Relaxed structures from a DFT study of a vacancy of N next to interstitial H in AlN (P63mc)

They can include metastable forms, forms that only their symmetry keeps from distorting, and reference structures, such as a clean host or a free molecule. Many lattices were held, and may come from another functional. Learned potentials proposed many of the starting structures, and made any amorphous part.

A supercell with the defect (80 Al, 1 H and 79 N atoms, charge +2), relaxed in r2SCAN:
160
Lattice="-12.4285 0 0 6.2142 -5.3817 9.9579 -1.5536 13.4542 0" pbc="T T T"
Al -1.552 4.501 0.007
Al -9.317 7.183 0.015
Al -10.867 9.866 0.013
Al -7.771 9.866 0.014
Al -12.418 12.554 0.004
Al -6.219 12.555 0.005
Al -12.282 1.881 0.061
Al -3.25 1.882 0.062
Al -3.104 12.393 0.061
N -10.878 -0.89 1.895
N -7.765 -0.889 1.894
N -4.652 -0.891 1.896
N -1.551 -0.885 1.897
N -9.324 1.793 1.892
N -6.205 1.792 1.891
N -3.097 1.793 1.897
N -0.006 1.792 1.896
N -10.878 4.477 1.891
N -7.764 4.478 1.895
N -4.651 4.481 1.892
N -1.552 4.485 1.897
N -9.319 7.182 1.932
N -6.205 7.174 1.896
N -3.104 7.18 1.895
N -0.003 7.176 1.895
N -10.867 9.867 1.931
N -7.77 9.866 1.931
N -4.654 9.879 1.89
N -1.555 9.879 1.89
Al -10.862 0.893 2.505
Al -7.764 0.903 2.488
Al -4.668 0.893 2.506
Al -1.552 0.901 2.513
Al -9.318 3.589 2.488
Al -6.208 3.588 2.488
Al -3.102 3.606 2.508
Al -0.003 3.604 2.506
Al -10.885 6.272 2.478
Al -7.752 6.269 2.477
Al -4.653 6.279 2.487
Al -1.556 6.283 2.49
Al -9.319 8.97 2.519
Al -6.198 8.964 2.477
Al -3.104 8.971 2.486
Al -0.01 8.966 2.477
Al -10.87 11.676 2.479
Al -7.766 11.675 2.48
Al -4.671 11.659 2.506
Al -1.538 11.659 2.505
N -9.325 -1.766 4.376
N -6.204 -1.767 4.377
N -3.102 -1.789 4.394
N 0 -1.788 4.393
N -7.764 0.907 4.385
N -4.652 0.906 4.393
N -1.552 0.899 4.392
N 1.551 0.908 4.392
N -9.32 3.591 4.387
N -6.205 3.586 4.386
N -3.103 3.587 4.393
N -0.004 3.584 4.393
N -7.748 6.265 4.376
N -4.653 6.275 4.386
N -1.555 6.276 4.387
N 1.538 6.263 4.376
N -6.189 8.966 4.375
N -3.104 8.969 4.385
N -0.019 8.966 4.375
N -9.319 8.972 4.52
Al -9.319 7.094 4.916
Al -7.694 9.91 4.917
Al 1.485 9.911 4.917
Al -7.765 -0.88 4.971
Al -4.649 -0.88 4.985
Al -1.551 -0.892 4.992
Al 1.548 -0.88 4.983
Al -9.317 1.8 4.98
Al -6.209 1.799 4.983
Al -3.103 1.801 4.995
Al -0.002 1.798 4.994
Al -7.756 4.471 4.975
Al -4.656 4.484 4.983
Al -1.555 4.487 4.988
Al 1.55 4.471 4.98
Al -6.2 7.17 4.969
Al -3.105 7.173 4.978
Al -0.009 7.171 4.971
Al -4.644 9.868 4.978
Al -1.565 9.869 4.978
N -6.187 -3.571 6.848
N 3.085 -3.571 6.848
N -9.319 7.148 6.847
Al -9.319 8.971 6.838
N -3.104 -3.586 6.877
N 0.003 -3.586 6.877
N -7.765 -0.896 6.871
N -4.658 -0.893 6.883
N -1.551 -0.893 6.886
N 1.557 -0.893 6.88
N -6.21 1.795 6.882
N -3.103 1.797 6.888
N 0 1.796 6.888
N 3.11 1.796 6.877
N -7.762 4.485 6.878
N -4.656 4.485 6.882
N -1.552 4.486 6.885
N 1.553 4.485 6.881
N -6.211 7.178 6.873
N -3.104 7.176 6.88
N 0.003 7.178 6.873
Al -7.754 6.275 7.448
Al -6.203 8.964 7.449
Al -0.006 8.965 7.45
Al -6.213 -1.78 7.451
Al -3.103 -1.791 7.467
Al 0.002 -1.79 7.466
Al 3.112 -1.779 7.451
Al -7.765 0.904 7.464
Al -4.655 0.905 7.473
Al -1.553 0.901 7.48
Al 1.556 0.904 7.467
Al -6.206 3.589 7.468
Al -3.104 3.59 7.478
Al -0.003 3.589 7.473
Al 3.111 3.588 7.462
Al -4.654 6.275 7.467
Al -1.554 6.276 7.468
Al 1.546 6.276 7.45
Al -3.104 8.968 7.46
N -4.669 -4.488 9.355
N -1.551 -4.488 9.361
N 1.568 -4.488 9.355
N -6.223 -1.797 9.356
N -3.108 -1.797 9.367
N 0.008 -1.795 9.366
N 3.12 -1.797 9.355
N -4.657 0.903 9.376
N -1.555 0.899 9.381
N 1.559 0.903 9.365
N 4.663 0.897 9.364
N -6.206 3.594 9.373
N -3.105 3.591 9.383
N -0.003 3.594 9.376
N 3.111 3.597 9.364
N -7.767 6.295 9.354
N -4.662 6.279 9.374
N -1.547 6.279 9.374
N 1.558 6.295 9.355
H 4.664 -4.482 9.547
Al -3.086 -3.584 9.955
Al -0.015 -3.583 9.955
Al -4.646 -0.88 9.955
Al -1.551 -0.897 9.956
Al 1.544 -0.876 9.956
Al -6.214 1.797 9.955
Al 0.002 1.794 9.957
Al 3.111 1.799 9.955
Al 1.55 4.47 9.953
Al 4.67 4.471 9.952
Al -3.104 7.174 9.955
